Relaxed surfaces of MnTiO3 (R-3)

Miller indices refer to the conventional cell with roughly a = 5.1 Å, c = 14.3 Å. A slab's termination, or an adsorbate's site, needn't be the most stable one. Unless it was free, the lattice is the bulk crystal's, which may come from another functional.

A (0001) slab with CH3 added as an adsorbate (CH3Mn4O12Ti4, net moment 1 μB), relaxed in r2SCAN with the first 11 atoms held:
24
Lattice="5.1169 0 0 -2.5584 4.4313 0 0 0 23.4733" pbc="T T F"
Mn 0 0 6.627
O 3.221 0.039 7.016
O 0.982 1.622 7.016
O 3.472 2.77 7.016
Ti 0 2.954 7.864
Ti 2.558 1.477 8.313
O -0.885 1.635 9.209
O 1.584 2.847 9.209
O -0.7 4.38 9.209
Mn 0 0 10.16
Mn 0 2.954 10.814
O 3.539 0.115 11.756
O 0.889 1.308 11.755
O 3.247 3.006 11.756
Ti 2.558 1.476 12.652
Ti 2.558 4.43 13.105
O 1.664 0.144 13.935
O 4.159 1.367 13.936
O 1.852 2.917 13.935
Mn -0.001 2.952 14.459
C -0.003 2.948 16.437
H 0.535 2.051 16.741
H -1.048 2.929 16.742
H 0.504 3.861 16.744
